Relaxed structures: Hg0.125Cd0.875S0.9375Te0.0625/Zn0.75Mg0.25Se0.6875Te0.3125 on Zn0.375Mg0.625Se(001)

Each layer is strained to the substrate's lattice, and an alloy is one quasirandom cell.

Bulk Hg0.125Cd0.875S0.9375Te0.0625, strained in its (001) plane (14 Cd, 2 Hg, 15 S and 1 Te atoms), relaxed in r2SCAN+rVV10:
32
Lattice="8.2392 0 0 0 8.2392 0 0 0 12.0622" pbc="T T T"
Cd 0.005 4.123 0.744
Cd 0.004 8.236 0.744
Cd 4.114 4.264 0.895
Cd 4.115 8.093 0.895
S 2.021 4.139 2.306
S 6.218 4.159 2.292
S 2.02 8.218 2.307
S 6.218 8.204 2.294
Cd 2.065 2.058 3.766
Hg 6.17 2.062 3.768
Cd 2.053 6.179 3.808
Cd 6.185 6.181 3.816
S 0.013 2.073 5.271
S 4.102 2.061 5.289
S 0.001 6.162 5.265
S 4.118 6.179 5.283
Hg 0.003 8.224 6.747
Cd 4.119 4.121 6.782
Cd 8.238 4.133 6.753
Cd 4.122 8.238 6.776
S 2.041 4.159 8.248
S 6.197 4.159 8.248
S 2.06 8.202 8.264
S 6.184 8.202 8.261
Cd 1.917 2.065 9.661
Cd 6.325 2.065 9.66
Cd 2.057 6.175 9.809
Cd 6.183 6.175 9.81
S 0.001 2.06 11.316
Te 4.121 2.059 11.311
S 0.001 6.179 11.306
S 4.118 6.178 11.3

Bulk Zn0.75Mg0.25Se0.6875Te0.3125, strained in its (001) plane (4 Mg, 11 Se, 5 Te and 12 Zn atoms), relaxed in r2SCAN+rVV10:
32
Lattice="8.2392 0 0 0 8.2392 0 0 0 11.7993" pbc="T T T"
Zn 4.207 4.095 0.808
Zn 8.153 4.193 0.777
Zn 0.021 8.167 0.852
Mg 4.119 0 1.036
Te 2.042 4.119 2.283
Se 6.2 4.131 2.284
Se 1.954 8.229 2.354
Se 6.302 8.226 2.358
Zn 6.258 2.077 3.703
Zn 6.234 6.163 3.721
Zn 2.023 1.975 3.759
Zn 2.02 6.258 3.774
Se 4.135 2.011 5.019
Se 4.13 6.228 5.036
Se 0.022 2.046 5.168
Se 0.005 6.195 5.184
Mg 3.948 4.12 6.437
Zn 0.073 4.109 6.523
Zn 0.019 0.016 6.584
Mg 4.117 0 6.602
Se 6.256 0.034 7.997
Te 6.194 4.089 7.996
Se 1.97 4.149 8.079
Se 1.983 8.222 8.084
Zn 2 2.075 9.438
Zn 6.2 1.968 9.479
Zn 1.946 6.18 9.54
Mg 6.349 6.297 9.579
Te 4.101 2.042 11.005
Te 8.222 2.034 11.096
Te 4.072 6.175 11.063
Se 0.072 6.205 11.17

A superlattice of the two layers (21 Cd, 3 Hg, 5 Mg, 23 S, 18 Se, 7 Te and 19 Zn atoms), relaxed in r2SCAN:
96
Lattice="8.2392 0 0 0 8.2392 0 0 0 35.7744" pbc="T T T"
Cd 4.146 0.005 0.715
Cd 4.124 4.092 0.678
Cd 0.003 4.107 0.769
Cd 8.22 8.228 0.759
S 2.079 0.002 2.215
S 2.091 4.099 2.222
S 6.156 4.119 2.224
S 6.167 8.228 2.255
Cd 2.076 2.047 3.738
Cd 2.104 6.174 3.704
Cd 6.148 6.164 3.738
Hg 6.165 2.066 3.77
S 0.015 6.15 5.158
S 0.024 2.068 5.252
S 4.099 2.055 5.295
S 4.118 6.171 5.263
Cd 0.006 4.154 6.719
Hg 0.011 8.183 6.703
Cd 4.126 4.122 6.786
Cd 4.131 8.223 6.777
S 2.037 4.161 8.249
S 6.215 4.161 8.252
S 2.055 8.189 8.26
S 6.205 8.189 8.262
Cd 1.929 2.059 9.664
Cd 6.326 2.057 9.675
Cd 2.071 6.17 9.832
Cd 6.186 6.173 9.843
S 0.014 2.052 11.338
Te 4.121 2.058 11.349
S 0.015 6.181 11.34
S 4.121 6.173 11.352
Cd 0.021 4.116 12.836
Cd 0.032 8.237 12.855
Cd 4.113 4.256 13.028
Cd 4.093 8.096 13.02
S 2.009 4.151 14.45
S 6.242 4.158 14.404
S 6.227 8.192 14.393
S 2.017 8.213 14.481
Hg 6.208 2.048 15.871
Cd 2.042 2.081 15.935
Cd 6.236 6.181 15.937
Cd 2.014 6.163 16.008
S 4.139 2.117 17.406
S 4.157 6.133 17.412
S 8.225 2.055 17.47
S 8.21 6.205 17.522
Mg 4.153 0.006 18.696
Zn 8.213 0.029 18.748
Zn 4.218 4.122 18.658
Zn 8.146 4.114 18.683
Se 2.012 0.011 20.128
Te 2.062 4.126 20.136
Se 6.236 0.024 20.201
Se 6.184 4.13 20.168
Zn 2.04 1.965 21.592
Zn 6.206 2.081 21.583
Zn 6.216 6.197 21.568
Zn 2.029 6.292 21.594
Se 4.11 2.025 22.929
Se 4.118 6.237 22.908
Se 0.022 2.047 23.006
Se 0.011 6.218 23.017
Mg 3.957 4.14 24.342
Zn 0.019 0.025 24.447
Zn 0.077 4.122 24.364
Mg 4.096 0.001 24.489
Se 6.253 0.042 25.871
Te 6.218 4.112 25.884
Se 1.96 4.157 25.958
Se 1.969 8.224 25.972
Zn 1.991 2.082 27.326
Zn 6.208 1.976 27.36
Zn 1.934 6.183 27.434
Mg 6.349 6.326 27.479
Te 4.101 2.045 28.89
Te 8.224 2.026 29.009
Te 4.065 6.175 28.957
Se 0.067 6.216 29.089
Zn 4.205 4.093 30.506
Zn 8.157 4.193 30.488
Zn 0.031 8.169 30.604
Mg 4.088 0.004 30.725
Te 2.052 4.101 32.012
Se 6.189 4.129 31.989
Se 1.969 8.212 32.133
Se 6.267 8.218 32.068
Zn 6.221 2.071 33.41
Zn 6.202 6.156 33.444
Zn 2.017 1.98 33.536
Zn 2.038 6.209 33.55
Se 4.15 2.033 34.793
Se 4.147 6.184 34.835
Se 8.206 2.052 34.885
Se 8.213 6.162 34.888
